Relaxed point defects in MoSi2 (I4/mmm)

Each is one defect in a periodic cell, named by the atoms that it adds and removes. Nearby atoms may have rearranged, and its site needn't be the most stable one. Unless it was free, the lattice is the bulk crystal's, which may come from another functional.

One interstitial H atom (HMo5Si10), relaxed in r2SCAN with the lattice free:
16
Lattice="0 0 7.8438 4.8397 -1.6106 -11.7657 1.6131 4.8312 11.7657" pbc="T T T"
Si 3.269 -0.007 -2.66
Si 4.742 1.605 -1.343
Mo 3.131 -0.006 -0.076
Si 4.742 1.605 1.229
Si 3.126 0.016 2.549
Si 6.358 3.194 2.549
Mo 1.515 1.61 3.85
Mo 4.742 1.605 3.855
H 1.516 -0.005 4.745
Si 3.123 3.218 5.146
Si 6.216 3.217 5.183
Si 1.51 1.628 6.493
Mo 3.13 3.211 7.772
Mo 6.354 3.216 7.767
Si 1.522 1.602 9.068
Si 3.135 3.193 10.415
